Relaxed point defects in SiO2 (C2/c)

Each is one defect in a periodic cell, named by the atoms that it adds and removes. Nearby atoms may have rearranged, and its site needn't be the most stable one. Unless it was free, the lattice is the bulk crystal's, which may come from another functional.

Cr in place of one Si atom (CrO96Si47, atomic moments summing to 1.8 μB), relaxed in r2SCAN:
144
Lattice="5.4785 -9.7343 -6.7682 -5.4785 -9.7343 6.7682 -13.7856 0 -0.0367" pbc="T T T"
Si -6.779 -8.464 -5.799
Si 0.048 -10.929 -5.739
O -8.388 -8.486 -5.637
O -1.546 -11.071 -5.521
O 0.485 -9.393 -5.504
Si -2.783 -12.012 -5.094
Cr -9.676 -9.54 -5.112
O 0.847 -11.832 -4.655
O -4.021 -11.072 -4.667
O -6.05 -9.392 -4.687
O 0.749 -6.941 -4.618
Si -5.615 -10.929 -4.451
O 2.82 -8.492 -4.542
Si 1.211 -8.466 -4.388
O -2.325 -12.951 -3.86
O -2.315 -8.081 -3.865
O -9.212 -5.653 -3.878
O -9.092 -10.571 -3.823
O 0.907 -13.816 -2.924
O -5.985 -11.379 -2.947
O 0.827 -8.952 -2.899
O -5.982 -6.515 -2.95
Si -9.59 -15.84 -2.377
Si -2.7 -13.406 -2.358
Si -2.692 -8.535 -2.362
Si -9.59 -6.108 -2.378
Si -2.695 -3.684 -2.374
Si -9.58 -10.975 -2.334
O -11.181 -15.695 -2.162
O -11.178 -10.792 -2.191
O -11.182 -5.963 -2.163
O -2.257 -14.939 -2.128
O -4.293 -13.264 -2.144
O -9.183 -12.518 -2.104
O -2.251 -10.069 -2.13
O -4.286 -8.394 -2.147
O -9.148 -7.642 -2.148
O -2.262 -5.217 -2.135
O -4.284 -3.527 -2.142
Si 1.369 -14.756 -1.691
Si -5.526 -12.321 -1.714
Si 1.356 -9.885 -1.688
Si -5.523 -7.454 -1.715
Si 1.37 -5.021 -1.694
Si -5.521 -2.587 -1.708
O -1.898 -17.377 -1.272
O 0.136 -15.698 -1.259
O -8.784 -14.952 -1.285
O -6.763 -13.261 -1.28
O -1.903 -12.505 -1.27
O -6.759 -8.392 -1.28
O -1.895 -7.641 -1.269
O 0.135 -5.961 -1.26
O -8.79 -5.205 -1.291
O -6.754 -3.53 -1.279
O -1.866 -2.784 -1.315
O 0.141 -10.847 -1.245
O -8.798 -10.07 -1.238
Si -8.351 -8.531 -1.051
Si -8.347 -3.671 -1.062
Si -1.456 -15.843 -1.042
Si -8.352 -13.418 -1.047
Si -1.456 -10.973 -1.042
Si -1.457 -6.106 -1.043
O -11.881 -18.685 -0.521
O -5.064 -16.249 -0.472
O -11.955 -13.817 -0.494
O -5.064 -11.384 -0.48
O -11.958 -8.949 -0.494
O -5.06 -6.515 -0.482
O -11.955 -4.081 -0.498
O -5.062 -1.645 -0.476
O -8.73 -17.814 0.445
O -8.727 -8.068 0.446
O -8.72 -3.217 0.44
O -1.953 -0.833 0.401
O -1.833 -15.388 0.458
O -8.725 -12.968 0.454
O -1.834 -10.52 0.46
O -1.833 -5.654 0.459
Si -5.463 -15.779 1.019
Si -12.328 -13.364 1.008
Si -5.436 -10.934 1.024
Si -12.329 -8.499 1.01
Si -5.434 -6.062 1.021
Si -12.331 -3.631 1.005
O -11.792 -16.674 1.196
O -7.055 -15.911 1.214
O -5.002 -14.251 1.243
O -13.919 -13.512 1.226
O -11.891 -11.828 1.233
O -7.029 -11.076 1.241
O -4.996 -9.399 1.249
O -13.921 -8.64 1.225
O -11.888 -6.966 1.239
O -7.027 -6.191 1.237
O -13.922 -3.776 1.219
O -11.892 -2.097 1.232
O -4.99 -4.53 1.251
Si -8.262 -16.871 1.674
Si -1.369 -14.453 1.692
Si -8.263 -12.016 1.674
Si -1.37 -9.582 1.692
Si -8.262 -7.127 1.674
Si -1.369 -4.716 1.692
O -9.469 -15.911 2.135
O -11.522 -14.25 2.103
O -2.605 -13.512 2.122
O -4.634 -11.828 2.113
O -9.497 -11.076 2.107
O -11.529 -9.399 2.097
O -2.605 -8.64 2.123
O -4.637 -6.966 2.107
O -9.499 -6.192 2.111
O -11.535 -4.53 2.095
O -2.602 -3.777 2.128
Si -11.061 -15.778 2.328
Si -4.196 -13.364 2.338
Si -11.089 -10.934 2.323
Si -4.197 -8.5 2.336
Si -11.092 -6.062 2.326
Si -4.193 -3.632 2.342
O -7.8 -12.967 2.895
O -14.691 -10.52 2.888
O -7.797 -8.066 2.903
O -14.69 -5.653 2.889
O -4.571 -13.818 3.84
O -11.462 -11.384 3.826
O -4.57 -8.95 3.84
O -11.466 -6.516 3.829
Si -15.069 -10.972 4.389
Si -8.174 -8.531 4.398
O -14.623 -12.505 4.618
O -16.666 -10.845 4.592
O -7.727 -10.071 4.584
O -9.765 -8.392 4.627
O -14.629 -7.64 4.617
Si -17.883 -9.885 5.034
Si -11.002 -7.454 5.062
O -5.348 -10.794 5.536
O -14.274 -10.069 5.478
O -12.239 -8.394 5.494
Si -6.946 -10.975 5.681
Si -13.832 -8.535 5.71

Cr in place of one Si atom (CrO96Si47, charge +1, atomic moments summing to 0.9 μB), relaxed in r2SCAN:
144
Lattice="5.4785 -9.7343 -6.7682 -5.4785 -9.7343 6.7682 -13.7856 0 -0.0367" pbc="T T T"
Si -6.754 -8.479 -5.798
Si 0.049 -10.95 -5.744
O -8.429 -8.556 -5.682
O -1.541 -11.063 -5.517
O 0.527 -9.412 -5.518
Si -2.783 -12.007 -5.094
Cr 4.109 -9.542 -5.075
O 0.858 -11.833 -4.653
O -4.025 -11.063 -4.67
O -6.093 -9.413 -4.671
O 0.806 -6.952 -4.65
O 2.861 -8.558 -4.5
Si -5.616 -10.95 -4.445
Si 1.186 -8.479 -4.389
O -2.325 -12.943 -3.859
O -2.308 -8.084 -3.865
O -9.214 -5.659 -3.885
O -9.16 -10.535 -3.837
O 0.91 -13.818 -2.922
O -5.995 -11.39 -2.943
O 0.856 -8.953 -2.9
O -5.99 -6.516 -2.943
Si -9.591 -15.847 -2.378
Si -2.701 -13.403 -2.36
Si -2.693 -8.539 -2.361
Si -9.588 -6.097 -2.377
Si -2.702 -3.694 -2.376
Si -9.605 -10.991 -2.293
O -11.183 -15.703 -2.159
O -11.191 -10.799 -2.194
O -4.287 -8.394 -2.153
O -9.145 -7.638 -2.159
O -11.182 -5.965 -2.166
O -2.258 -14.939 -2.131
O -4.295 -13.266 -2.148
O -9.166 -12.516 -2.121
O -2.253 -10.074 -2.133
O -2.256 -5.219 -2.135
O -4.286 -3.536 -2.145
Si -12.414 -14.758 -1.726
Si -5.526 -12.328 -1.707
Si 1.346 -9.89 -1.667
Si -5.519 -7.455 -1.71
Si 1.368 -5.024 -1.695
Si -5.521 -2.593 -1.714
O -1.901 -17.373 -1.26
O 0.136 -15.7 -1.256
O -8.79 -14.954 -1.285
O -6.761 -13.271 -1.276
O -1.907 -12.509 -1.265
O -8.795 -10.059 -1.267
O -6.756 -8.396 -1.28
O -1.893 -7.646 -1.27
O 0.137 -5.969 -1.262
O -8.788 -5.204 -1.288
O -6.752 -3.532 -1.273
O -1.882 -2.782 -1.297
O 0.131 -10.847 -1.246
Si -8.345 -8.516 -1.052
Si -8.345 -3.669 -1.06
Si -1.458 -15.831 -1.043
Si -8.345 -13.429 -1.043
Si -1.469 -10.976 -1.036
Si -1.454 -6.113 -1.042
O -11.907 -18.687 -0.52
O -5.057 -16.25 -0.477
O -11.951 -13.817 -0.495
O -5.062 -11.387 -0.479
O -11.953 -8.953 -0.489
O -5.057 -6.516 -0.48
O -11.956 -4.084 -0.499
O -5.052 -1.654 -0.478
O -8.736 -17.818 0.446
O -8.729 -12.962 0.449
O -8.727 -8.068 0.443
O -8.72 -3.209 0.44
O -1.885 -0.798 0.416
O -1.83 -15.394 0.465
O -1.839 -10.52 0.463
O -1.833 -5.655 0.458
Si -5.453 -15.776 1.009
Si -12.329 -13.36 1.005
Si -5.436 -10.933 1.023
Si -12.329 -8.497 1.018
Si -5.433 -6.063 1.022
Si -12.333 -3.64 1.004
O -11.851 -16.686 1.229
O -7.039 -15.928 1.229
O -4.996 -14.254 1.248
O -13.919 -13.505 1.223
O -11.885 -11.826 1.229
O -7.03 -11.075 1.239
O -4.998 -9.398 1.247
O -13.921 -8.64 1.22
O -11.887 -6.963 1.237
O -7.026 -6.192 1.236
O -13.927 -3.769 1.222
O -11.902 -2.099 1.232
O -4.99 -4.529 1.251
Si -8.262 -16.878 1.675
Si -1.369 -14.442 1.693
Si -8.262 -12.016 1.674
Si -1.369 -9.581 1.693
Si -8.262 -7.125 1.674
Si -1.369 -4.723 1.692
O -9.485 -15.929 2.121
O -11.528 -14.254 2.099
O -2.605 -13.506 2.126
O -4.639 -11.826 2.118
O -9.495 -11.075 2.109
O -11.527 -9.397 2.1
O -2.604 -8.641 2.129
O -4.637 -6.963 2.11
O -9.498 -6.193 2.113
O -11.535 -4.529 2.096
O -2.597 -3.77 2.126
Si -11.071 -15.776 2.339
Si -4.196 -13.36 2.342
Si -11.088 -10.932 2.325
Si -4.196 -8.498 2.33
Si -11.091 -6.063 2.326
Si -4.192 -3.64 2.343
O -7.795 -12.96 2.901
O -14.684 -10.519 2.886
O -7.795 -8.066 2.906
O -14.691 -5.655 2.891
O -4.575 -13.817 3.842
O -11.463 -11.387 3.826
O -4.573 -8.953 3.837
O -11.468 -6.516 3.828
Si -15.056 -10.975 4.385
Si -8.18 -8.516 4.4
O -14.619 -12.509 4.615
O -16.656 -10.845 4.594
O -7.731 -10.059 4.615
O -9.768 -8.396 4.627
O -14.631 -7.646 4.618
Si -17.872 -9.89 5.015
Si -11.006 -7.454 5.058
O -5.335 -10.802 5.539
O -14.272 -10.073 5.482
O -12.237 -8.394 5.501
Si -6.921 -10.991 5.641
Si -13.831 -8.538 5.71
